Relaxed structures from a DFT study of the aqueous equilibrium [Ir(OH)3(H2O)3]⁺ ⇌ [Ir(OH)4(H2O)2] + H⁺

They can include metastable forms and fragments. Learned potentials proposed many of the starting structures.

A dissolved species (9 H, 1 Ir and 6 O atoms, charge +1, doublet), relaxed in B3LYP-D4 in a continuum of water:
16
pbc="F F F"
Ir 0.007 0.155 -0.029
O 0.76 -1.546 -1.008
O -0.818 1.573 0.951
O 1.531 1.157 -0.601
O 1.082 -0.369 1.736
O -1.557 -1.134 0.525
O -1.018 0.547 -1.687
H -0.968 1.497 -1.878
H 1.356 1.55 -1.475
H 2.026 -0.134 1.682
H 1.652 -1.832 -0.741
H -1.438 2.053 0.372
H -1.71 -1.231 1.482
H 0.766 -1.469 -1.979
H 0.746 0.089 2.528
H -2.416 -0.907 0.123

A dissolved species (9 H, 1 Ir and 6 O atoms, charge +1, doublet), relaxed in B3LYP-D4 in a continuum of water:
16
pbc="F F F"
Ir -0.04 0.091 -0.239
O -0.937 -1.658 -0.257
O -1.722 1.086 0.407
O 0.427 -0.368 1.802
O 1.654 -0.844 -0.943
O 1.046 1.703 0.047
O -0.553 0.557 -2.036
H -2.365 1.242 -0.311
H 0.117 0.228 -2.658
H 2.474 -0.533 -0.516
H 0.655 -1.307 1.933
H -1.868 -1.573 0.006
H 0.489 2.43 0.37
H -2.21 0.617 1.11
H 1.197 0.142 2.113
H 1.634 -1.813 -0.827

A dissolved species (9 H, 1 Ir and 6 O atoms, charge +1, doublet), relaxed in B3LYP-D4 in a continuum of water:
16
pbc="F F F"
Ir -0.002 0.254 -0.109
O 0.226 -1.167 1.48
O -0.229 1.513 -1.549
O 1.409 -0.77 -1.015
O 1.475 1.423 0.725
O -1.518 -0.844 -0.967
O -1.289 1.129 1.089
H -0.622 -1.44 1.873
H 0.659 -1.986 1.177
H 0.405 2.242 -1.442
H 1.028 -1.431 -1.617
H 2.357 1.008 0.673
H 1.32 1.619 1.669
H -1.33 -1.801 -1.009
H -1.698 -0.564 -1.884
H -2.19 0.815 0.905

A dissolved species (9 H, 1 Ir and 6 O atoms, charge +1, doublet), relaxed in B3LYP-D4 in a continuum of water:
16
pbc="F F F"
Ir 0.062 0.201 -0.042
O 0.829 -1.475 -1.051
O -0.78 1.595 0.96
O 1.591 1.219 -0.573
O 1.158 -0.329 1.71
O -1.507 -1.102 0.465
O -0.941 0.631 -1.705
H -0.898 1.586 -1.872
H 1.422 1.641 -1.434
H 1.044 0.319 2.429
H 1.73 -1.747 -0.798
H -1.384 2.096 0.383
H -1.684 -1.193 1.419
H 0.824 -1.383 -2.021
H 0.891 -1.186 2.087
H -2.355 -0.872 0.042

A dissolved species (9 H, 1 Ir and 6 O atoms, charge +1, doublet), relaxed in B3LYP-D4 in a continuum of water:
16
pbc="F F F"
Ir 0.136 0.187 0.142
O -1.323 1.601 -0.189
O -1.063 -1.408 -0.643
O 1.616 -1.189 0.54
O 0.719 0.444 -1.717
O 1.302 1.54 0.866
O -0.739 -0.216 1.853
H -1.338 -1.247 -1.564
H 1.498 -0.103 -1.914
H 0.854 2.402 0.829
H -2.16 1.404 0.272
H 2.505 -0.788 0.581
H -0.244 -0.9 2.334
H -1.883 -1.534 -0.133
H 1.669 -1.899 -0.126
H -1.546 1.707 -1.133

A dissolved species (9 H, 1 Ir and 6 O atoms, charge +1, doublet), relaxed in B3LYP-D4 in a continuum of water:
16
pbc="F F F"
Ir -0.039 0.192 0.007
O 0.283 -0.811 1.777
O -0.298 1.198 -1.772
O 1.068 -1.278 -1.092
O 1.683 1.116 0.2
O -1.033 1.491 1.029
O -1.619 -0.885 -0.448
H 0.17 -1.777 1.705
H -0.32 -0.519 2.487
H -0.042 2.139 -1.721
H -1.222 1.184 -2.086
H 0.574 -2.113 -1.179
H 1.915 -1.508 -0.669
H 2.102 0.879 1.045
H -1.376 2.184 0.439
H -1.846 -1.492 0.276

A dissolved species (9 H, 1 Ir and 6 O atoms, charge +1, doublet), relaxed in B3LYP-D4 in a continuum of water:
16
pbc="F F F"
Ir 0.2 -0.168 0.009
O -1.83 0.419 -0.349
O 0.93 1.712 -0.411
O -0.488 -2.072 0.401
O 0.272 -0.512 -1.923
O -0.171 0.271 1.89
O 1.988 -0.796 0.349
H -2.23 0.803 0.453
H -1.914 1.099 -1.042
H 0.485 2.427 0.082
H 0.849 1.941 -1.357
H -0.958 -2.122 1.255
H 0.236 -2.724 0.458
H -0.057 -1.403 -2.127
H 0.074 1.187 2.102
H 2.616 -0.065 0.211

A dissolved species (9 H, 1 Ir and 6 O atoms, charge +1, doublet), relaxed in B3LYP-D4 in a continuum of water:
16
pbc="F F F"
Ir -0.045 0.074 -0.233
O -0.953 -1.669 -0.262
O -1.711 1.077 0.446
O 0.444 -0.419 1.793
O 1.631 -0.868 -0.971
O 1.056 1.678 0.045
O -0.582 0.565 -2.016
H -2.319 1.315 -0.28
H 0.067 0.223 -2.654
H 2.461 -0.553 -0.566
H 0.945 -1.251 1.872
H -1.879 -1.584 0.019
H 0.509 2.409 0.375
H -2.243 0.569 1.088
H 1.008 0.27 2.191
H 1.613 -1.835 -0.847

A dissolved species with 12 outer waters (33 H, 1 Ir and 18 O atoms, charge +1, doublet), relaxed in B3LYP-D4 in a continuum of water:
52
pbc="F F F"
Ir -0.318 0.456 0.144
O -0.751 -1.485 0.114
O -2.192 0.937 0.835
O 0.205 0.253 2.146
O 1.562 -0.047 -0.551
O 0.272 2.323 0.298
O -0.905 0.693 -1.7
H -2.52 1.84 0.52
H -0.23 0.353 -2.333
H 2.338 0.473 -0.179
H -0.106 -0.603 2.57
H -1.625 -1.678 0.489
H -0.424 2.894 0.66
H -2.889 0.258 0.567
H 1.198 0.282 2.337
H 1.76 -1.005 -0.364
O 2.368 -2.573 2.804
H 2.225 -2.74 1.84
H 2.919 -3.3 3.129
O -3.874 -0.929 0.099
H -3.697 -0.943 -0.88
H -4.817 -0.728 0.199
O -0.271 -2.015 3.413
H -0.837 -2.647 2.943
H 0.649 -2.354 3.291
O -3.053 -0.8 -2.468
H -2.332 -0.169 -2.214
H -2.555 -1.626 -2.619
O -2.934 3.313 0.043
H -2.583 3.353 -0.887
H -3.893 3.432 -0.033
O 3.67 1.222 0.399
H 3.437 2.186 0.3
H 4.486 1.075 -0.103
O 2.6 3.644 0.094
H 2.661 4.232 0.862
H 1.711 3.205 0.17
O 2.739 0.183 2.782
H 2.816 -0.797 2.807
H 3.229 0.481 1.983
O -0.848 -2.621 -2.375
H -0.785 -2.27 -1.45
H -0.631 -3.563 -2.316
O 0.628 -0.655 -3.61
H 1.557 -0.724 -3.343
H 0.199 -1.465 -3.246
O 1.658 -2.626 0.183
H 1.794 -3.332 -0.468
H 0.68 -2.477 0.234
O -1.814 3.125 -2.407
H -1.056 3.719 -2.52
H -1.42 2.239 -2.19

A dissolved species with 12 outer waters (33 H, 1 Ir and 18 O atoms, charge +1, doublet), relaxed in B3LYP-D4 in a continuum of water:
52
pbc="F F F"
Ir 0.337 0.544 0.182
O -0.432 -1.261 0.427
O -1.236 1.524 1.056
O 1.18 0.438 2.078
O 1.993 -0.426 -0.572
O 1.249 2.282 0.016
O -0.509 0.74 -1.566
H -2.002 1.82 0.463
H 0.117 0.569 -2.309
H 2.759 0.194 -0.699
H 0.729 -0.158 2.745
H -1.373 -1.246 0.716
H 0.696 2.998 0.369
H -1.638 1.034 1.835
H 2.167 0.254 2.094
H 1.875 -0.983 -1.398
O 0.505 -3.176 2.051
H 0.247 -2.504 1.364
H 1.462 -3.291 1.947
O -3.186 -1.399 0.928
H -3.298 -0.901 0.089
H -3.161 -0.738 1.646
O 1.65 -1.963 -2.689
H 0.785 -2.394 -2.44
H 2.296 -2.673 -2.821
O -0.048 -1.188 3.782
H 0.313 -1.267 4.678
H 0.159 -2.038 3.31
O 3.812 0.19 2.074
H 4 0.666 1.233
H 4.127 -0.715 1.926
O -3.073 -0.13 -1.562
H -2.114 0.097 -1.683
H -3.396 -0.439 -2.421
O -2.298 0.202 3.078
H -2.641 0.745 3.804
H -1.556 -0.33 3.454
O 1.078 0.453 -3.831
H 1.412 -0.442 -3.6
H 1.85 1.035 -3.756
O -0.681 -2.832 -1.746
H -0.61 -2.25 -0.941
H -1.434 -2.476 -2.242
O -3.241 2.361 -0.405
H -2.712 2.869 -1.063
H -3.431 1.515 -0.87
O 3.764 1.553 -0.344
H 4.326 2 -0.993
H 2.946 2.103 -0.23
O -1.293 3.307 -2.125
H -0.951 2.391 -1.968
H -1.515 3.335 -3.068

A dissolved species with 12 outer waters (33 H, 1 Ir and 18 O atoms, charge +1, doublet), relaxed in B3LYP-D4 in a continuum of water:
52
pbc="F F F"
Ir -0.294 0.674 -0.696
O -0.854 -1.146 -0.182
O -1.352 1.503 0.87
O 1.318 0.386 0.635
O 0.765 -0.052 -2.295
O 0.461 2.432 -1.125
O -1.849 0.905 -1.865
H -2.149 1.989 0.529
H -1.596 0.739 -2.788
H 1.762 -0.109 -2.136
H 1.732 -0.518 0.521
H -1.76 -1.207 0.18
H -0.093 3.178 -0.801
H -1.679 0.852 1.567
H 2.049 1.032 0.419
H 0.474 -0.955 -2.631
O 2.522 -1.968 0.186
H 1.83 -2.622 -0.086
H 2.994 -2.364 0.933
O 0.372 -3.396 -0.7
H -0.149 -2.561 -0.503
H -0.057 -4.077 -0.154
O -2.236 -0.145 2.722
H -2.819 0.266 3.379
H -2.786 -0.805 2.231
O -0.075 -1.993 2.45
H -0.727 -1.412 2.887
H -0.102 -1.665 1.527
O 3.343 -0.214 -1.836
H 3.271 -0.897 -1.135
H 3.448 0.632 -1.347
O 0.062 -2.42 -3.235
H 0.705 -2.728 -3.892
H 0.186 -3.001 -2.449
O -3.269 -2.005 1.062
H -2.839 -2.878 1.229
H -4.176 -2.19 0.777
O -1.58 -4.133 1.555
H -0.993 -3.478 2.007
H -1.794 -4.798 2.226
O 4.306 4.167 0.968
H 5.263 4.182 0.807
H 4.225 4.08 1.931
O 3.029 2.139 -0.398
H 2.185 2.505 -0.761
H 3.483 2.864 0.094
O -1.166 4.626 -0.417
H -2.006 4.119 -0.433
H -1.055 4.892 0.508
O -3.224 2.772 -0.574
H -2.922 2.124 -1.261
H -4.185 2.681 -0.495
